Relaxed surfaces of Pd3AsS5 (P212121)

Miller indices refer to the conventional cell with roughly a = 16.8 Å, b = 5.7 Å, c = 7.2 Å. A slab's termination, or an adsorbate's site, needn't be the most stable one. Unless it was free, the lattice is the bulk crystal's, which may come from another functional.

A (001) slab (4 As, 12 Pd and 20 S atoms), relaxed in r2SCAN:
36
Lattice="5.705 0 0 0 16.9172 0 0 0 19.1949" pbc="T T F"
As 5.021 14.691 7.122
S 2.253 4.976 7.226
S 5.084 3.421 7.286
S 2.196 10.711 7.33
S 2.201 16.28 7.28
S 5.06 9.032 7.351
Pd 2.891 2.798 7.86
Pd 0.041 5.575 7.924
Pd 2.822 14.115 7.907
Pd 0.013 16.905 7.865
Pd 2.859 8.502 7.977
Pd 0.007 11.219 8.058
S 3.503 0.568 8.382
S 0.665 2.236 8.409
S 0.653 7.799 8.418
S 3.468 11.919 8.427
S 0.581 13.483 8.5
As 3.508 6.224 8.563
As 0.655 10.693 10.632
S 3.433 3.435 10.694
S 0.615 4.998 10.768
S 3.505 9.118 10.777
S 3.517 14.682 10.786
S 0.65 16.349 10.813
Pd 2.859 5.698 11.137
Pd 0.006 8.415 11.218
Pd 2.866 0.012 11.33
Pd 5.674 2.802 11.288
Pd 2.893 11.342 11.271
Pd 0.038 14.119 11.335
S 2.207 7.885 11.844
S 5.054 0.638 11.914
S 5.048 6.206 11.865
S 2.232 13.496 11.909
S 5.105 11.942 11.969
As 2.168 2.227 12.072

A (001) slab with H added as an adsorbate (4 As, 1 H, 12 Pd and 20 S atoms), relaxed in r2SCAN with the first 18 atoms held:
37
Lattice="5.705 0 0 0 16.9172 0 0 0 19.1949" pbc="T T F"
As 5.021 14.691 5.872
S 5.084 3.421 6.036
S 2.253 4.976 5.976
S 2.201 16.28 6.03
S 5.06 9.032 6.101
S 2.196 10.711 6.08
Pd 2.891 2.798 6.61
Pd 0.013 16.905 6.615
Pd 0.041 5.575 6.674
Pd 2.859 8.502 6.727
Pd 2.822 14.115 6.657
Pd 0.007 11.219 6.808
S 3.503 0.568 7.132
S 0.665 2.236 7.159
S 0.653 7.799 7.168
S 3.468 11.919 7.177
As 3.508 6.224 7.313
S 0.581 13.483 7.25
As 0.657 10.696 9.376
S 3.515 9.122 9.531
S 3.506 3.495 9.552
S 3.512 14.687 9.616
S 0.619 5.008 9.653
S 0.655 16.337 9.696
Pd 2.868 5.723 9.993
Pd 0.013 8.43 9.994
Pd 2.896 11.338 10.031
Pd 5.648 2.838 10.227
Pd 0.03 14.115 10.164
Pd 2.883 16.879 10.243
S 2.215 7.908 10.622
S 5.053 6.258 10.715
S 5.104 11.928 10.739
S 2.219 13.469 10.714
S 5.048 0.623 10.845
As 2.162 2.19 10.77
H 2.566 2.603 12.172

A (001) slab with H added as an adsorbate (4 As, 1 H, 12 Pd and 20 S atoms), relaxed in r2SCAN with the first 18 atoms held:
37
Lattice="5.705 0 0 0 16.9172 0 0 0 19.1949" pbc="T T F"
As 5.021 14.691 5.872
S 5.084 3.421 6.036
S 2.253 4.976 5.976
S 2.201 16.28 6.03
S 5.06 9.032 6.101
S 2.196 10.711 6.08
Pd 2.891 2.798 6.61
Pd 0.013 16.905 6.615
Pd 0.041 5.575 6.674
Pd 2.859 8.502 6.727
Pd 2.822 14.115 6.657
Pd 0.007 11.219 6.808
S 3.503 0.568 7.132
S 0.665 2.236 7.159
S 0.653 7.799 7.168
S 3.468 11.919 7.177
As 3.508 6.224 7.313
S 0.581 13.483 7.25
H 0.436 10.887 8.583
S 3.511 3.379 9.404
S 0.7 4.95 9.493
S 0.732 16.287 9.539
S 3.609 14.603 9.581
Pd 2.942 5.621 9.916
S 3.635 9.086 9.869
Pd 0.055 2.74 9.987
As 0.811 10.586 10.081
Pd 2.953 16.873 10.053
Pd 0.131 14.078 10.174
Pd 0.096 8.315 10.324
Pd 3.037 11.303 10.43
S 5.139 0.583 10.639
S 5.132 6.079 10.675
As 2.249 2.17 10.791
S 2.313 7.726 10.8
S 2.334 13.513 10.82
S 5.166 12.031 11.1
